Relaxed structures: Im-3m W(110) on P212121 As2O5(110)

12 cells of W(110) on 1 of As2O5(110), with [1-10] along [001]; the film is strained by +1.9% and −3.1% in the plane and +0.7% along its normal. The learned potential PET-MAD placed the film on the substrate, for up to three pairs of terminations. DFT then relaxed up to 6 Å on each side of the interface, with the rest of the substrate held and the rest of the film rigid, and the same atoms of each slab alone.

The interface (40 As, 100 O and 72 W atoms), relaxed in r2SCAN+rVV10:
212
Lattice="8.6553 0 0 0 9.6615 0 0 0 46.08" pbc="T T F"
As 5.036 3.081 6.575
O 1.196 4.069 6.719
O 4.507 1.383 6.782
O 7.207 9.411 6.888
O 2.135 1.745 7.707
O 6.441 3.094 7.723
O 3.885 3.868 7.687
As 2.17 3.488 7.85
O 4.544 8.844 7.938
As 3.487 0.626 8.018
O 8.653 6.266 7.996
As 6.3 8.982 8.13
O 2.115 9.108 8.138
O 1.431 6.362 8.16
O 6.475 7.383 8.752
As 1.763 7.788 9.148
As 6.746 3.481 9.345
O 6.409 0.541 9.385
O 8.386 3.092 9.518
O 2.136 3.971 9.507
O 3.823 1.274 9.561
O 6.554 5.153 9.604
As 7.812 6.526 9.629
O 0.229 8.081 9.767
O 2.94 7.308 10.239
O 5.68 2.781 10.446
O 0.339 5.546 10.59
As 5.226 0.954 10.675
As 0.853 3.83 10.796
O 4.783 8.908 10.943
O 1.448 2.067 10.975
O 7.184 7.245 11.158
O 2.22 9.387 11.643
O 6.625 0.803 11.83
As 3.496 8.088 11.879
O 4.158 1.675 11.991
O 2.16 4.392 11.982
O 4.533 6.585 11.972
As 2.479 1.358 12.093
O 8.298 3.446 12.09
As 6.199 6.658 12.359
O 2.111 7.181 12.744
O 6.438 5.05 12.791
As 1.872 5.573 13.176
As 6.784 1.234 13.444
O 3.959 8.81 13.434
O 6.478 7.888 13.511
O 8.449 0.879 13.591
O 0.206 5.641 13.553
O 2.217 1.84 13.678
As 7.803 4.154 13.664
O 6.505 2.867 13.859
O 2.88 5.011 14.408
O 5.776 0.5 14.583
O 0.368 3.299 14.676
As 5.18 8.419 14.699
As 0.852 1.588 14.903
O 4.696 6.708 14.926
O 1.448 9.507 15.019
O 7.207 4.996 15.194
O 2.177 7.14 15.743
As 3.476 5.853 15.938
O 6.545 8.167 15.924
O 4.534 4.366 16.048
O 4.122 9.128 16.011
O 2.151 2.118 16.091
O 8.287 1.197 16.168
As 2.456 8.773 16.158
As 6.199 4.434 16.426
O 2.111 4.957 16.811
O 6.438 2.826 16.858
As 1.872 3.349 17.243
O 3.959 6.586 17.5
As 6.784 8.671 17.511
O 0.206 3.418 17.62
O 6.478 5.665 17.578
As 7.803 1.93 17.731
O 8.449 8.316 17.658
O 2.217 9.277 17.745
O 6.505 0.643 17.926
O 2.88 2.787 18.475
O 5.776 7.938 18.65
O 0.368 1.075 18.743
As 5.18 6.195 18.766
O 4.696 4.484 18.993
As 0.852 9.026 18.97
O 1.448 7.283 19.086
O 7.207 2.773 19.261
O 2.177 4.916 19.81
As 3.476 3.629 20.004
O 6.545 5.943 19.991
O 4.534 2.142 20.115
O 4.122 6.904 20.078
As 2.456 6.55 20.224
O 8.287 8.635 20.235
O 2.151 9.556 20.158
As 6.199 2.21 20.493
O 6.438 0.602 20.925
O 2.111 2.734 20.878
As 1.928 1.106 21.361
O 3.943 4.441 21.519
O 6.429 3.476 21.573
As 6.787 6.472 21.564
O 0.238 1.18 21.666
O 8.436 6.133 21.793
O 2.186 7.134 21.777
As 7.811 9.39 21.8
O 6.493 8.097 21.97
O 2.792 0.524 22.688
As 5.114 3.971 22.75
O 5.861 5.663 22.718
O 4.44 2.313 22.888
O 0.312 8.539 22.922
O 1.481 5.114 23.088
As 0.885 6.871 23.064
O 7.229 0.648 23.352
O 6.259 3.353 23.95
O 2.155 2.679 23.988
O 4.088 4.737 24.069
As 3.559 1.497 24.215
As 2.459 4.341 24.201
O 2.285 7.389 24.199
O 4.696 0.088 24.324
O 8.535 6.407 24.512
As 6.367 0.077 24.675
O 6.472 8.042 24.729
O 8.518 3.431 24.865
O 2.344 0.488 25.188
As 6.991 4.113 25.225
O 6.292 5.664 25.358
As 2.234 8.486 25.494
O 4.15 2.21 25.748
O 2.088 4.615 25.841
As 7.431 7.005 25.781
O 6.892 0.77 26.1
O 0.718 8.492 26.258
As 0.808 3.364 26.497
O 6.26 3.361 26.579
O 3.452 7.873 26.553
O 8.314 4.803 26.84
W 4.793 2.322 27.703
W 7.019 0.588 28.238
W 0.563 8.713 28.324
W 7.057 3.874 28.37
W 2.735 7.066 28.416
W 4.875 8.704 28.35
W 2.755 0.682 28.487
W 2.802 3.892 28.473
W 0.634 5.516 28.531
W 4.921 5.5 28.48
W 7.039 7.142 28.452
W 0.569 2.18 28.551
W 4.938 0.647 30.541
W 7.038 2.243 30.548
W 0.563 0.622 30.649
W 2.8 2.241 30.593
W 4.941 3.862 30.582
W 0.59 7.107 30.63
W 4.901 7.097 30.596
W 2.739 8.687 30.603
W 7.071 8.711 30.582
W 0.579 3.884 30.652
W 2.756 5.455 30.661
W 7.086 5.488 30.651
W 2.76 0.648 32.847
W 7.073 0.647 32.848
W 0.59 2.254 32.839
W 4.923 2.26 32.847
W 7.072 7.096 32.85
W 4.916 8.709 32.843
W 2.763 3.862 32.856
W 7.078 3.861 32.853
W 0.591 5.482 32.875
W 4.921 5.48 32.867
W 2.757 7.093 32.862
W 0.585 8.7 32.87
W 0.593 0.648 35.102
W 4.921 0.648 35.102
W 2.757 2.258 35.102
W 7.085 2.258 35.102
W 0.593 3.869 35.102
W 4.921 3.869 35.102
W 2.757 5.479 35.102
W 7.085 5.479 35.102
W 0.593 7.089 35.102
W 4.921 7.089 35.102
W 2.757 8.699 35.102
W 7.085 8.699 35.102
W 2.757 0.646 37.343
W 7.085 0.646 37.343
W 0.593 2.257 37.343
W 4.921 2.257 37.343
W 2.757 3.867 37.343
W 7.085 3.867 37.343
W 0.593 5.477 37.343
W 4.921 5.477 37.343
W 2.757 7.087 37.343
W 7.085 7.087 37.343
W 0.593 8.698 37.343
W 4.921 8.698 37.343
W 0.592 0.646 39.508
W 4.919 0.646 39.508
W 2.756 2.256 39.508
W 7.083 2.256 39.508
W 0.592 3.867 39.508
W 4.919 3.867 39.508
W 2.756 5.477 39.508
W 7.083 5.477 39.508
W 0.592 7.087 39.508
W 4.919 7.087 39.508
W 2.756 8.697 39.508
W 7.083 8.697 39.508

The slab of P212121 As2O5(110) alone (40 As and 100 O atoms), relaxed in r2SCAN+rVV10:
140
Lattice="8.6553 0 0 0 9.6615 0 0 0 33.6" pbc="T T F"
As 5.036 3.081 6.541
O 4.507 1.383 6.748
O 1.196 4.069 6.685
O 7.207 9.411 6.853
O 2.135 1.745 7.673
O 6.441 3.094 7.689
O 3.885 3.868 7.653
As 2.17 3.488 7.816
O 4.544 8.844 7.904
As 3.487 0.626 7.984
O 8.653 6.266 7.962
O 1.431 6.362 8.125
As 6.3 8.982 8.096
O 2.115 9.108 8.104
O 6.475 7.383 8.718
As 1.763 7.788 9.113
As 6.746 3.481 9.311
O 6.409 0.541 9.351
O 3.823 1.274 9.527
O 8.386 3.092 9.484
O 2.136 3.971 9.472
O 6.554 5.153 9.569
As 7.812 6.526 9.595
O 0.229 8.081 9.733
O 2.94 7.308 10.204
O 5.68 2.781 10.411
As 5.226 0.954 10.641
O 0.339 5.546 10.556
As 0.853 3.83 10.761
O 1.448 2.067 10.94
O 4.783 8.908 10.909
O 7.184 7.245 11.123
O 2.22 9.387 11.609
O 6.625 0.803 11.796
As 3.496 8.088 11.845
O 2.16 4.392 11.948
O 4.533 6.585 11.938
O 4.158 1.675 11.957
As 2.479 1.358 12.059
O 8.298 3.446 12.056
As 6.199 6.658 12.325
O 2.111 7.181 12.71
O 6.438 5.05 12.757
As 1.872 5.573 13.141
As 6.784 1.234 13.41
O 3.959 8.81 13.399
O 0.206 5.641 13.519
O 6.478 7.888 13.477
O 8.449 0.879 13.557
O 2.217 1.84 13.643
As 7.803 4.154 13.63
O 6.505 2.867 13.825
O 2.88 5.011 14.373
O 5.776 0.5 14.549
O 0.368 3.299 14.642
As 5.18 8.419 14.665
As 0.852 1.588 14.868
O 4.696 6.708 14.891
O 1.448 9.507 14.985
O 7.207 4.996 15.16
O 2.177 7.14 15.709
As 3.476 5.853 15.903
O 6.545 8.167 15.89
O 4.534 4.366 16.014
O 4.122 9.128 15.977
O 8.287 1.197 16.134
O 2.151 2.118 16.057
As 2.456 8.773 16.123
As 6.199 4.434 16.392
O 6.438 2.826 16.824
O 2.111 4.957 16.776
As 1.872 3.349 17.208
O 6.478 5.665 17.544
O 3.959 6.586 17.466
As 6.784 8.671 17.477
O 0.206 3.418 17.586
O 8.449 8.316 17.623
As 7.803 1.93 17.697
O 2.217 9.277 17.71
O 6.505 0.643 17.892
O 2.88 2.787 18.44
O 5.776 7.938 18.616
O 0.368 1.075 18.709
As 5.18 6.195 18.732
As 0.852 9.026 18.935
O 4.696 4.484 18.958
O 1.448 7.283 19.052
O 7.207 2.773 19.227
O 2.177 4.916 19.776
As 3.476 3.629 19.97
O 6.545 5.943 19.957
O 4.122 6.904 20.044
O 4.534 2.142 20.081
O 2.151 9.556 20.124
As 2.456 6.55 20.19
O 8.287 8.635 20.201
As 6.199 2.21 20.459
O 2.111 2.734 20.843
O 6.438 0.602 20.891
As 1.883 1.12 21.288
O 3.943 4.403 21.506
As 6.827 6.452 21.52
O 6.449 3.439 21.599
O 8.495 6.124 21.642
O 0.223 1.187 21.665
O 2.267 7.062 21.775
As 7.796 9.368 21.78
O 6.524 8.061 21.959
O 2.872 0.575 22.553
O 5.808 5.718 22.648
As 5.143 4.015 22.754
O 0.384 8.516 22.756
O 4.602 2.336 23.003
As 0.909 6.834 22.965
O 1.441 5.08 23.135
O 7.181 0.503 23.312
O 2.125 2.724 23.91
O 6.462 3.723 24.016
O 4.042 4.847 24.048
As 3.456 1.449 24.071
O 8.189 6.369 24.129
O 2.084 7.347 24.234
As 2.429 4.354 24.3
O 4.622 0.156 24.415
As 6.34 0.251 24.767
O 2.166 0.538 25.018
O 6.319 8.198 25.266
As 7.682 7.164 25.542
As 1.885 8.548 25.502
O 3.842 2.831 25.626
As 6.302 4.207 25.614
O 0.113 8.6 25.609
O 1.811 4.791 25.835
O 6.235 5.891 25.844
O 6.748 1.3 25.907
O 7.814 3.776 26.344
O 4.969 3.27 26.408
O 2.672 8.075 26.818
O 8.505 6.424 26.918
As 0.482 4.767 27.087

The strained slab of Im-3m W(110) alone (72 W atoms), relaxed in r2SCAN+rVV10:
72
Lattice="8.6553 0 0 0 9.6615 0 0 0 25.6" pbc="T T F"
W 2.754 0.653 7.244
W 7.082 0.653 7.244
W 0.591 2.264 7.244
W 4.918 2.264 7.244
W 2.754 3.874 7.244
W 7.082 3.873 7.244
W 0.59 5.484 7.243
W 4.918 5.484 7.243
W 2.754 7.094 7.244
W 7.082 7.094 7.244
W 0.591 8.704 7.243
W 4.918 8.705 7.244
W 0.591 0.655 9.427
W 4.918 0.655 9.427
W 2.754 2.265 9.427
W 7.082 2.265 9.427
W 0.591 3.876 9.427
W 4.918 3.876 9.427
W 2.754 5.486 9.427
W 7.082 5.486 9.427
W 0.591 7.096 9.427
W 4.918 7.096 9.427
W 2.754 8.706 9.427
W 7.082 8.706 9.427
W 2.755 0.655 11.68
W 7.082 0.655 11.68
W 0.591 2.266 11.68
W 4.918 2.266 11.68
W 2.755 3.876 11.68
W 7.082 3.876 11.68
W 0.591 5.486 11.68
W 4.918 5.486 11.68
W 2.755 7.096 11.68
W 7.082 7.096 11.68
W 0.591 8.707 11.68
W 4.918 8.707 11.68
W 0.591 0.656 13.926
W 4.919 0.656 13.926
W 2.755 2.267 13.926
W 7.082 2.267 13.926
W 0.591 3.877 13.926
W 4.919 3.877 13.926
W 2.755 5.487 13.926
W 7.082 5.487 13.926
W 0.591 7.097 13.926
W 4.919 7.097 13.926
W 2.755 8.708 13.926
W 7.082 8.708 13.926
W 2.755 0.655 16.166
W 7.082 0.655 16.166
W 0.591 2.265 16.166
W 4.919 2.265 16.166
W 2.755 3.875 16.166
W 7.082 3.875 16.166
W 0.591 5.485 16.166
W 4.919 5.485 16.166
W 2.755 7.096 16.166
W 7.082 7.096 16.166
W 0.591 8.706 16.166
W 4.919 8.706 16.166
W 0.59 0.654 18.332
W 4.917 0.654 18.332
W 2.753 2.265 18.332
W 7.081 2.265 18.332
W 0.59 3.875 18.332
W 4.917 3.875 18.332
W 2.753 5.485 18.332
W 7.081 5.485 18.332
W 0.59 7.095 18.332
W 4.917 7.095 18.332
W 2.753 8.706 18.332
W 7.081 8.706 18.332
